Relaxed structures from a DFT study of a C vacancy near the interface of SiO2 on the polar faces of 4H-SiC

They can include metastable forms and reference structures, such as a clean host or a free molecule. Learned potentials proposed many of the starting structures, and made any amorphous part.

A periodic cell (C90H8O63Si120, charge -2), relaxed in r2SCAN:
281
Lattice="11.0972 0 0 -0.4268 11.089 0 -0.8096 0.6209 25.9901" pbc="T T T"
C 4.08 4.611 0.502
C 4.95 1.616 0.636
C 3.188 7.599 0.615
C 7.984 1.019 0.722
C 0.991 5.277 0.726
C 6.179 6.838 0.683
C 8.296 9.002 0.682
C 2.336 10.536 0.745
C 10.873 0.088 0.755
C 1.907 2.358 0.759
C 10.037 3.031 0.777
C 7.057 3.872 0.755
C 9.201 6.044 0.808
C 0.197 8.262 0.782
C 5.324 9.793 0.76
Si 3.646 2.872 1.246
Si 2.772 5.828 1.176
Si 6.62 2.159 1.334
Si 5.761 5.106 1.292
Si 7.872 7.299 1.349
Si 4.899 8.062 1.323
Si 1.907 8.792 1.333
Si 7.054 10.296 1.261
Si 1.484 0.636 1.386
Si 0.628 3.555 1.391
Si 8.758 4.296 1.39
Si -0.208 6.562 1.435
Si 10.003 9.474 1.373
Si 4.055 11.018 1.354
Si 9.654 1.343 1.493
C 2.768 5.814 3.119
C 6.62 2.14 3.207
C 3.645 2.867 3.165
C 5.75 5.089 3.183
C 7.892 7.3 3.224
C 4.9 8.044 3.19
C 1.914 8.776 3.206
C 10.019 9.497 3.247
C 7.06 10.288 3.163
C 4.062 11.007 3.218
C 1.498 0.64 3.26
C 9.629 1.368 3.321
C 0.642 3.583 3.262
C 8.757 4.336 3.255
C -0.206 6.548 3.282
Si 6.204 0.415 3.837
Si 5.335 3.364 3.846
Si 2.367 4.093 3.835
Si 4.468 6.318 3.822
Si 6.604 8.555 3.834
Si 3.619 9.272 3.843
Si 3.224 1.137 3.88
Si 0.24 1.866 3.932
Si 8.321 2.611 3.891
Si 10.467 4.819 3.898
Si 7.456 5.576 3.857
Si 1.514 7.047 3.853
Si 9.597 7.784 3.891
Si 0.639 9.999 3.884
Si 8.746 10.73 3.896
C 6.229 0.419 5.685
C 5.339 3.362 5.74
C 2.374 4.083 5.741
C 7.456 5.584 5.742
C 4.467 6.314 5.71
C 1.503 7.04 5.742
C 6.593 8.56 5.723
C 3.605 9.244 5.693
C 3.244 1.112 5.787
C 0.242 1.863 5.801
C 8.329 2.62 5.764
C 10.465 4.824 5.77
C 9.594 7.79 5.767
C 0.638 10.001 5.772
C 8.75 10.739 5.763
Si 1.539 0.627 6.429
Si 9.609 1.375 6.392
Si 6.612 2.121 6.381
Si 3.655 2.835 6.413
Si 0.668 3.598 6.393
Si 8.744 4.35 6.38
Si 5.739 5.098 6.367
Si 2.781 5.813 6.386
Si -0.208 6.558 6.379
Si 7.861 7.329 6.365
Si 4.875 8.053 6.375
Si 1.922 8.77 6.395
Si 10.021 9.52 6.406
Si 7.025 10.286 6.4
Si 4.152 10.915 6.426
C 5.724 5.141 8.247
C 7.837 7.356 8.233
C 4.822 8.123 8.232
C 1.554 0.621 8.313
C 9.614 1.392 8.26
C 6.639 2.185 8.257
C 3.665 2.816 8.307
C 0.67 3.602 8.269
C 8.745 4.375 8.252
C 2.76 5.806 8.28
C -0.231 6.563 8.251
C 1.847 8.733 8.278
C 9.982 9.536 8.287
C 6.951 10.342 8.257
Si 4.854 10.223 8.706
Si 7.001 3.892 8.838
Si 9.142 6.132 8.826
Si 7.879 0.929 8.895
Si 1.954 2.359 8.937
Si 10.052 3.108 8.853
Si 4.047 4.576 8.92
Si 1.052 5.333 8.91
Si 6.108 6.917 8.87
Si 3.177 7.561 8.896
Si 0.164 8.288 8.901
Si 8.21 9.099 8.886
Si -0.629 11.253 8.911
Si 4.999 1.557 9.014
Si 2.433 10.405 8.985
C 10.04 3.114 10.719
C 6.974 3.882 10.696
C 9.138 6.142 10.68
C 7.86 0.954 10.822
C 4.023 4.629 10.833
C 1.035 5.353 10.826
C 6.133 6.871 10.778
C 3.16 7.585 10.819
C 0.162 8.306 10.8
C 8.255 9.078 10.791
C 5.239 9.853 10.812
C -0.684 11.29 10.808
C 1.905 2.413 10.852
C 2.278 10.528 10.884
C 4.877 1.702 10.954
Si 8.719 4.376 11.108
Si 1.449 0.681 11.437
Si 9.565 1.44 11.445
Si 5.753 5.13 11.383
Si -0.279 6.576 11.397
Si 7.848 7.334 11.374
Si 4.868 8.133 11.419
Si 1.865 8.811 11.442
Si 9.978 9.56 11.391
Si 6.947 10.31 11.4
Si 6.595 2.197 11.47
Si 3.597 2.927 11.524
Si 0.597 3.63 11.459
Si 2.75 5.867 11.451
Si 3.995 11.026 11.512
C 8.724 4.36 12.837
C 1.45 0.702 13.305
C 5.796 5.108 13.279
C -0.307 6.553 13.309
C 7.876 7.298 13.284
C 1.85 8.805 13.329
C 9.99 9.579 13.274
C 6.993 10.306 13.324
C 9.564 1.474 13.441
C 6.613 2.203 13.416
C 0.548 3.646 13.429
C 2.762 5.878 13.371
C 4.89 8.083 13.409
C 3.561 2.949 13.499
C 3.989 11.01 13.452
Si 7.618 5.466 13.799
Si 9.571 7.836 13.846
Si 8.34 2.902 13.896
Si 10.178 4.816 13.861
Si 4.532 6.33 13.92
Si 1.398 7.085 13.914
Si 0.592 10.063 13.903
Si 8.697 10.799 13.924
Si 6.149 0.448 13.972
Si 3.14 1.174 13.994
Si 0.198 1.895 14.009
Si 5.332 3.438 13.972
Si 6.631 8.556 13.953
Si 3.535 9.241 14.043
Si 2.231 4.216 14.054
C 8.707 4.438 15.161
H 1.233 7.13 15.364
O 9.512 7.965 15.486
O 6.06 0.445 15.602
O 2.925 1.066 15.635
O 5.5 3.65 15.615
O 4.758 6.189 15.566
O 6.96 8.588 15.602
O 0.642 10.23 15.562
O 8.709 10.544 15.57
O 0.387 1.681 15.687
O 1.978 4.502 15.684
O 3.309 8.966 15.676
Si 8.459 9.03 16.122
Si 1.498 0.568 16.236
H 8.687 4.485 16.247
Si 5.168 4.943 16.523
H 10.375 1.747 17.076
Si 2.388 5.154 17.109
O 2.425 6.77 17.136
Si 3.067 8.264 17.12
Si 6.208 0.766 17.151
O 7.425 1.812 17.341
O 3.871 4.596 17.436
O 6.259 5.31 17.663
O 8.728 8.979 17.699
O 1.624 0.435 17.846
O 4.868 1.472 17.755
O 4.53 8.193 17.802
O 6.066 10.432 17.895
O 10.002 1.555 17.952
O 2.09 9.125 18.093
O 1.491 4.601 18.345
Si 8.595 2.172 18.39
O 8.712 3.793 18.539
Si 5.562 9.085 18.645
O 8.938 6.504 18.713
Si 8.374 8.013 18.935
Si 1.47 10.348 18.948
Si 4.546 2.233 19.149
O 6.763 8.085 19.063
O 2.981 2.61 19.292
Si 5.865 5.062 19.252
O 5.474 3.505 19.424
Si 8.686 5.099 19.495
Si 1.874 3.718 19.659
H 4.818 5.954 19.738
O 0.06 10.026 19.664
O 8.161 1.464 19.784
O 4.833 9.567 19.994
O 7.209 5.253 20.142
O 0.514 3.018 20.202
O 2.492 10.7 20.183
O 4.965 1.183 20.298
O 9.03 8.616 20.273
O 9.785 4.892 20.659
Si 4.048 10.787 20.679
Si 10.085 9.703 20.825
O 2.436 4.655 20.889
Si 8.669 1.181 21.285
Si -0.526 3.625 21.302
O 9.259 11.005 21.322
O 9.515 2.495 21.733
O 1.056 6.705 21.749
O -0.243 9.022 22.077
O 7.349 0.941 22.209
Si 1.657 5.257 22.184
O 4.513 10.688 22.229
O 0.408 4.234 22.5
Si 0.196 7.637 22.761
Si 5.63 11.524 23.076
O 9.974 6.785 23.202
O 2.538 5.519 23.513
O 5.244 1.573 23.849
O 1.152 7.914 24.039
O 8.864 4.438 24.087
O 4.085 3.683 24.2
O 9.802 2.015 24.31
O 5.09 5.967 24.295
O 3.951 8.157 24.254
O 6.689 8.228 24.258
O 2.406 10.094 24.323
O 8.722 10.366 24.317
O 6.178 10.629 24.285
O 0.018 11.21 24.32
O 2.638 1.555 24.35
Si 9.607 5.859 24.474
Si 3.686 5.162 24.614
Si 4.079 2.195 24.756
Si 5.338 7.49 24.814
Si 2.46 8.54 24.767
Si 7.334 9.65 24.828
Si 1.516 11.294 24.902
Si 9.655 11.606 24.887
Si 8.831 3.102 25.046
O 7.482 2.116 25.309
O -0.074 5.656 25.279
O 8.553 6.736 25.344
H 1.017 2.99 25.655
H 6.287 4.493 25.652
H -0.643 8.831 25.678
H 4.48 10.425 25.659

A periodic cell (C90H8O63Si120, charge -2), relaxed in r2SCAN:
281
Lattice="11.0972 0 0 -0.4268 11.089 0 -0.8096 0.6209 25.9901" pbc="T T T"
C 4.04 4.631 0.491
C 4.909 1.626 0.632
C 3.147 7.618 0.616
C 7.933 1.033 0.737
C 1.861 2.376 0.741
C 0.948 5.293 0.72
C 6.138 6.851 0.688
C 8.248 9.021 0.699
C 2.291 10.552 0.738
C 10.821 0.103 0.751
C 9.988 3.043 0.778
C 7.008 3.876 0.777
C 9.156 6.055 0.81
C 0.151 8.28 0.786
C 5.279 9.806 0.768
Si 3.602 2.894 1.225
Si 2.731 5.846 1.169
Si 5.717 5.12 1.298
Si 4.858 8.075 1.327
Si 1.864 8.81 1.332
Si 7.002 10.313 1.283
Si 1.431 0.654 1.369
Si 6.568 2.162 1.359
Si 0.582 3.571 1.382
Si 8.711 4.306 1.397
Si -0.252 6.576 1.432
Si 7.83 7.312 1.356
Si 9.957 9.493 1.381
Si 4.008 11.033 1.354
Si 9.604 1.356 1.499
C 3.598 2.899 3.135
C 2.728 5.836 3.111
C 1.433 0.662 3.233
C 6.561 2.133 3.24
C 5.707 5.101 3.189
C 7.852 7.309 3.23
C 4.861 8.057 3.194
C 1.872 8.796 3.205
C 6.998 10.304 3.196
C 3.998 11.025 3.22
C 9.569 1.378 3.327
C 0.593 3.602 3.251
C 8.708 4.341 3.263
C -0.249 6.562 3.277
C 9.971 9.516 3.254
Si 3.149 1.182 3.835
Si 5.282 3.376 3.848
Si 2.317 4.118 3.819
Si 4.426 6.332 3.824
Si 1.472 7.065 3.847
Si 6.565 8.561 3.843
Si 3.579 9.285 3.844
Si 6.118 0.411 3.89
Si 0.181 1.887 3.922
Si 8.263 2.617 3.908
Si 10.419 4.835 3.896
Si 7.415 5.585 3.862
Si 9.56 7.799 3.892
Si 0.597 10.023 3.88
Si 8.692 10.742 3.913
C 3.131 1.202 5.692
C 5.288 3.371 5.741
C 2.318 4.125 5.723
C 7.424 5.589 5.746
C 4.439 6.326 5.72
C 1.47 7.062 5.728
C 6.569 8.553 5.735
C 3.581 9.252 5.695
C 6.089 0.39 5.791
C 0.163 1.896 5.784
C 8.252 2.614 5.785
C 10.415 4.845 5.768
C 9.569 7.806 5.766
C 0.608 10.031 5.764
C 8.683 10.746 5.788
Si 1.471 0.682 6.413
Si 9.552 1.387 6.402
Si 6.529 2.104 6.411
Si 3.586 2.888 6.39
Si 0.617 3.624 6.383
Si 8.702 4.347 6.385
Si 5.713 5.096 6.37
Si 2.743 5.842 6.382
Si -0.228 6.577 6.375
Si 7.851 7.325 6.37
Si 4.864 8.054 6.376
Si 1.904 8.79 6.395
Si 10 9.537 6.403
Si 6.958 10.27 6.425
Si 3.875 10.98 6.431
C 5.737 5.091 8.25
C -0.199 6.607 8.246
C 7.874 7.333 8.242
C 1.98 8.833 8.249
C 1.548 0.701 8.266
C 9.572 1.38 8.271
C 6.52 2.079 8.288
C 3.594 2.952 8.281
C 0.629 3.645 8.256
C 8.718 4.351 8.258
C 2.757 5.853 8.275
C 4.913 7.992 8.262
C 10.021 9.55 8.278
C 6.95 10.27 8.309
Si 2.929 10.699 8.711
Si 10.036 3.102 8.848
Si 9.178 6.122 8.828
Si 7.844 0.897 8.928
Si 1.916 2.41 8.901
Si 6.97 3.821 8.851
Si 4.032 4.628 8.913
Si 1.058 5.36 8.9
Si 6.181 6.809 8.89
Si 3.197 7.581 8.892
Si 0.272 8.358 8.879
Si 8.289 9.059 8.908
Si -0.583 11.275 8.891
Si 4.749 1.619 9.016
Si 5.182 9.734 8.993
C 10.072 3.103 10.714
C 7.011 3.854 10.705
C 9.192 6.13 10.68
C 7.897 0.923 10.846
C 1.939 2.43 10.825
C 4.06 4.627 10.832
C 1.075 5.356 10.817
C 6.197 6.828 10.797
C 3.229 7.577 10.816
C 0.242 8.321 10.779
C 8.333 9.053 10.807
C 2.43 10.559 10.767
C -0.619 11.285 10.793
C 5.363 9.766 10.907
C 4.913 1.696 10.958
Si 8.758 4.364 11.107
Si 1.553 0.672 11.364
Si 9.622 1.424 11.439
Si 0.634 3.63 11.444
Si 5.793 5.097 11.399
Si 2.789 5.864 11.448
Si -0.22 6.589 11.383
Si 7.91 7.309 11.391
Si 1.962 8.854 11.37
Si 10.059 9.557 11.383
Si 6.632 2.178 11.479
Si 3.626 2.923 11.519
Si 4.934 8.059 11.484
Si 7.055 10.274 11.464
Si 4.065 11.012 11.508
C 8.768 4.351 12.836
C 1.52 0.691 13.257
C 5.843 5.088 13.295
C -0.251 6.553 13.296
C 7.933 7.283 13.3
C 1.92 8.816 13.278
C 10.054 9.572 13.267
C 9.621 1.461 13.434
C 6.663 2.187 13.425
C 0.594 3.639 13.412
C 2.809 5.871 13.367
C 4.947 8.054 13.442
C 7.063 10.289 13.363
C 4.062 10.994 13.447
C 3.605 2.941 13.495
Si 10.231 4.811 13.849
Si 7.669 5.45 13.811
Si 9.633 7.831 13.848
Si 8.397 2.889 13.895
Si 4.575 6.304 13.939
Si 1.456 7.099 13.883
Si 0.662 10.059 13.87
Si 8.771 10.789 13.939
Si 6.207 0.435 13.988
Si 3.197 1.159 13.974
Si 0.263 1.881 13.978
Si 5.377 3.418 13.98
Si 2.271 4.209 14.046
Si 6.692 8.535 13.979
Si 3.586 9.231 14.038
C 8.766 4.425 15.161
H 1.295 7.173 15.334
O 9.578 7.958 15.49
O 0.706 10.218 15.53
O 6.095 0.429 15.614
O 2.981 1.047 15.617
O 5.534 3.623 15.626
O 4.789 6.159 15.583
O 7.023 8.572 15.624
O 8.784 10.533 15.584
O 0.446 1.665 15.657
O 2.006 4.494 15.674
O 3.34 8.952 15.669
Si 8.526 9.02 16.133
Si 1.551 0.553 16.213
H 8.754 4.471 16.247
Si 5.193 4.911 16.537
H 10.4 1.735 17.07
Si 2.411 5.137 17.104
O 2.455 6.752 17.13
Si 3.087 8.251 17.113
Si 6.232 0.763 17.161
O 7.45 1.809 17.338
O 3.889 4.567 17.44
O 6.279 5.282 17.679
O 8.781 8.968 17.711
O 4.893 1.474 17.762
O 4.548 8.191 17.801
O 1.228 11.506 17.826
O 10.028 1.55 17.947
O 6.088 10.432 17.911
O 2.097 9.103 18.082
O 1.505 4.584 18.335
Si 8.62 2.164 18.388
O 8.735 3.784 18.542
Si 5.583 9.078 18.647
O 8.956 6.491 18.714
Si 8.399 8.001 18.938
Si 1.482 10.332 18.935
O 6.788 8.078 19.052
Si 4.558 2.224 19.16
O 2.992 2.601 19.303
Si 5.882 5.047 19.268
O 5.483 3.494 19.452
Si 8.703 5.089 19.499
Si 1.881 3.709 19.657
H 4.837 5.948 19.746
O 0.07 10.027 19.659
O 8.175 1.454 19.778
O 4.853 9.548 19.999
O 0.522 3.006 20.2
O 7.229 5.241 20.152
O 2.507 10.677 20.169
O 4.974 1.163 20.3
O 9.048 8.599 20.28
O 9.8 4.882 20.662
Si 4.058 10.766 20.677
Si -1.003 9.7 20.822
O 2.428 4.66 20.883
Si 8.667 1.171 21.284
Si -0.519 3.609 21.302
O 9.257 10.994 21.319
O 9.518 2.483 21.73
O 1.026 6.697 21.749
O -0.238 9.026 22.081
O 7.343 0.935 22.206
Si 1.644 5.256 22.18
O 4.512 10.67 22.229
O 0.411 4.216 22.503
Si 0.172 7.631 22.763
Si 5.613 11.533 23.071
O 9.938 6.792 23.198
O 2.524 5.53 23.504
O 5.206 1.588 23.814
O 1.123 7.901 24.046
O 8.815 4.448 24.088
O 4.067 3.697 24.206
O 2.611 1.565 24.344
O 9.731 2.022 24.308
O 5.067 5.984 24.297
O 3.914 8.172 24.26
O 6.649 8.253 24.267
O 2.353 10.101 24.313
O 8.687 10.366 24.324
O 6.148 10.662 24.305
O -0.025 11.243 24.317
Si 9.562 5.869 24.472
Si 3.664 5.177 24.611
Si 4.054 2.203 24.747
Si 5.302 7.506 24.82
Si 2.421 8.552 24.768
Si 7.293 9.669 24.843
Si 1.476 11.311 24.895
Si 9.608 11.619 24.887
Si 8.772 3.114 25.049
O 7.416 2.137 25.322
O -0.119 5.666 25.275
O 8.506 6.744 25.345
H 0.966 3.013 25.637
H 6.232 4.479 25.673
H -0.691 8.855 25.682
H 4.445 10.44 25.666

A periodic cell (C90H8O63Si120, charge -1, net moment 1 μB), relaxed in r2SCAN:
281
Lattice="11.0972 0 0 -0.4268 11.089 0 -0.8096 0.6209 25.9901" pbc="T T T"
C 4.038 4.628 0.494
C 4.908 1.623 0.636
C 3.145 7.614 0.617
C 7.93 1.031 0.74
C 1.859 2.374 0.743
C 0.946 5.291 0.72
C 6.136 6.848 0.691
C 8.244 9.02 0.703
C 2.289 10.549 0.74
C 10.819 0.101 0.752
C 9.986 3.04 0.78
C 7.004 3.872 0.784
C 9.154 6.053 0.811
C 0.148 8.277 0.787
C 5.276 9.804 0.772
Si 3.601 2.891 1.222
Si 2.729 5.843 1.166
Si 5.713 5.117 1.296
Si 4.855 8.071 1.323
Si 1.862 8.807 1.327
Si 6.999 10.313 1.283
Si 1.429 0.651 1.364
Si 6.564 2.157 1.363
Si 0.58 3.568 1.378
Si 8.709 4.303 1.395
Si -0.254 6.574 1.429
Si 7.827 7.31 1.353
Si 9.953 9.491 1.376
Si 4.005 11.03 1.352
Si 9.603 1.353 1.496
C 3.597 2.895 3.138
C 2.727 5.833 3.115
C 1.431 0.659 3.234
C 5.705 5.099 3.194
C 7.849 7.308 3.232
C 4.858 8.055 3.196
C 1.868 8.791 3.206
C 6.993 10.305 3.206
C 3.994 11.021 3.224
C 9.568 1.376 3.328
C 6.557 2.127 3.251
C 0.593 3.6 3.253
C 8.706 4.339 3.265
C -0.251 6.559 3.278
C 9.967 9.514 3.254
Si 3.146 1.179 3.827
Si 5.282 3.375 3.848
Si 2.318 4.114 3.817
Si 4.426 6.331 3.823
Si 1.47 7.059 3.841
Si 6.564 8.56 3.841
Si 3.575 9.281 3.836
Si 6.108 0.407 3.9
Si 0.179 1.886 3.915
Si 8.262 2.615 3.904
Si 10.418 4.832 3.892
Si 7.414 5.583 3.859
Si 9.557 7.795 3.887
Si 0.592 10.019 3.87
Si 8.69 10.742 3.908
C 3.122 1.198 5.694
C 5.29 3.371 5.747
C 2.325 4.119 5.728
C 7.425 5.588 5.748
C 4.441 6.331 5.727
C 1.467 7.052 5.729
C 6.569 8.556 5.738
C 3.57 9.243 5.693
C 6.065 0.383 5.826
C 0.161 1.896 5.782
C 8.253 2.611 5.784
C 10.417 4.839 5.768
C 9.567 7.802 5.766
C 0.602 10.026 5.761
C 8.682 10.748 5.787
Si 1.457 0.68 6.389
Si 9.552 1.388 6.396
Si 6.533 2.108 6.41
Si 3.594 2.879 6.387
Si 0.622 3.623 6.379
Si 8.704 4.347 6.381
Si 5.715 5.1 6.369
Si 2.748 5.837 6.38
Si -0.232 6.57 6.371
Si 7.85 7.324 6.368
Si 4.864 8.062 6.371
Si 1.891 8.775 6.373
Si 9.993 9.532 6.397
Si 6.961 10.271 6.423
Si 3.823 10.959 6.43
C -0.197 6.598 8.245
C 7.873 7.338 8.243
C 1.956 8.814 8.248
C 1.529 0.69 8.263
C 9.591 1.388 8.268
C 6.566 2.107 8.289
C 3.626 2.89 8.288
C 0.648 3.638 8.256
C 8.732 4.357 8.257
C 5.738 5.109 8.252
C 2.77 5.843 8.276
C 4.902 8.063 8.268
C 10.024 9.545 8.278
C 6.997 10.284 8.309
Si 2.646 10.62 8.671
Si 9.178 6.122 8.83
Si 7.879 0.914 8.932
Si 1.93 2.408 8.91
Si 10.05 3.108 8.852
Si 6.991 3.847 8.854
Si 4.046 4.607 8.918
Si 1.066 5.356 8.904
Si 6.176 6.837 8.894
Si 3.207 7.576 8.901
Si 0.246 8.336 8.887
Si 8.304 9.055 8.913
Si -0.607 11.269 8.899
Si 4.864 1.602 9.037
Si 5.272 9.81 9.008
C 10.077 3.104 10.716
C 7.016 3.86 10.706
C 9.192 6.132 10.681
C 2.426 10.556 10.722
C 7.907 0.928 10.846
C 1.942 2.428 10.824
C 4.064 4.622 10.831
C 1.078 5.355 10.818
C 6.196 6.835 10.797
C 3.23 7.575 10.815
C 0.238 8.317 10.78
C 8.333 9.054 10.809
C -0.621 11.283 10.794
C 5.364 9.776 10.9
C 4.922 1.691 10.953
Si 8.763 4.367 11.112
Si 1.544 0.677 11.365
Si 5.798 5.1 11.403
Si -0.221 6.583 11.39
Si 7.912 7.31 11.397
Si 1.957 8.842 11.369
Si 10.057 9.555 11.392
Si 9.626 1.43 11.45
Si 6.645 2.183 11.486
Si 3.63 2.923 11.523
Si 0.636 3.631 11.45
Si 2.792 5.859 11.451
Si 4.934 8.061 11.486
Si 7.063 10.283 11.47
Si 4.065 11.013 11.498
C 8.772 4.351 12.839
C 1.525 0.686 13.248
C 5.846 5.09 13.292
C -0.249 6.552 13.298
C 7.934 7.283 13.3
C 1.922 8.82 13.267
C 10.055 9.571 13.269
C 9.624 1.461 13.436
C 6.665 2.188 13.424
C 0.598 3.638 13.41
C 2.812 5.872 13.365
C 4.949 8.058 13.435
C 7.063 10.291 13.361
C 4.057 10.992 13.428
C 3.609 2.939 13.49
Si 7.671 5.45 13.815
Si 8.4 2.89 13.902
Si 10.234 4.809 13.856
Si 4.579 6.306 13.941
Si 1.458 7.1 13.881
Si 9.633 7.83 13.854
Si 0.662 10.059 13.87
Si 8.773 10.79 13.945
Si 6.205 0.436 13.986
Si 3.198 1.158 13.972
Si 0.267 1.881 13.979
Si 5.38 3.421 13.983
Si 2.273 4.21 14.05
Si 6.695 8.536 13.982
Si 3.587 9.23 14.037
C 8.768 4.425 15.165
H 1.301 7.191 15.329
O 9.577 7.959 15.491
O 0.709 10.218 15.524
O 6.076 0.43 15.606
O 2.985 1.04 15.609
O 0.456 1.663 15.649
O 5.534 3.629 15.623
O 4.797 6.165 15.578
O 7.024 8.573 15.621
O 8.783 10.532 15.584
O 2.004 4.496 15.671
O 3.339 8.951 15.66
Si 8.525 9.019 16.141
Si 1.556 0.551 16.217
H 8.755 4.47 16.251
Si 5.195 4.916 16.54
H 10.402 1.742 17.081
Si 2.408 5.139 17.106
O 2.45 6.755 17.114
Si 3.086 8.252 17.112
Si 6.229 0.757 17.159
O 7.451 1.8 17.326
O 3.887 4.571 17.432
O 6.28 5.286 17.679
O 8.781 8.965 17.714
O 4.891 1.465 17.761
O 4.549 8.188 17.792
O 1.228 11.506 17.825
O 10.023 1.54 17.95
O 6.091 10.422 17.894
O 2.095 9.106 18.073
O 1.504 4.585 18.334
Si 8.615 2.159 18.387
O 8.729 3.78 18.533
Si 5.584 9.074 18.642
O 8.955 6.485 18.708
Si 8.399 7.994 18.941
Si 1.48 10.329 18.937
O 6.787 8.073 19.048
Si 4.557 2.22 19.159
O 2.993 2.602 19.293
Si 5.884 5.045 19.271
O 5.486 3.491 19.44
Si 8.704 5.083 19.495
Si 1.88 3.706 19.656
H 4.837 5.943 19.747
O 0.067 10.022 19.655
O 8.166 1.451 19.775
O 4.853 9.551 19.989
O 0.523 3 20.197
O 7.231 5.237 20.152
O 2.506 10.673 20.168
O 4.97 1.164 20.303
O 9.049 8.591 20.282
O 9.803 4.875 20.656
Si 4.057 10.764 20.675
Si 10.092 9.697 20.821
O 2.427 4.657 20.882
Si 8.664 1.167 21.28
Si -0.519 3.603 21.298
O 9.252 10.989 21.315
O 9.517 2.477 21.727
O 1.026 6.694 21.75
O -0.238 9.026 22.081
O 7.342 0.93 22.207
Si 1.641 5.251 22.178
O 4.513 10.663 22.227
O 0.408 4.212 22.502
Si 0.171 7.63 22.761
Si 5.612 11.527 23.068
O 9.937 6.791 23.199
O 2.521 5.524 23.505
O 5.204 1.581 23.814
O 1.119 7.9 24.049
O 8.809 4.448 24.092
O 4.072 3.694 24.213
O 2.608 1.566 24.35
O 9.726 2.02 24.31
O 5.068 5.98 24.302
O 3.913 8.168 24.263
O 6.649 8.249 24.272
O 2.355 10.1 24.317
O 8.686 10.361 24.329
O 6.144 10.66 24.308
O -0.027 11.241 24.319
Si 9.56 5.868 24.47
Si 3.662 5.173 24.608
Si 4.055 2.198 24.745
Si 5.301 7.503 24.819
Si 2.418 8.548 24.764
Si 7.29 9.668 24.842
Si 1.474 11.308 24.893
Si 9.604 11.617 24.884
Si 8.767 3.113 25.047
O 7.411 2.135 25.328
O -0.122 5.661 25.277
O 8.508 6.745 25.348
H 0.966 3.011 25.638
H 6.225 4.47 25.68
H -0.693 8.851 25.683
H 4.445 10.438 25.67
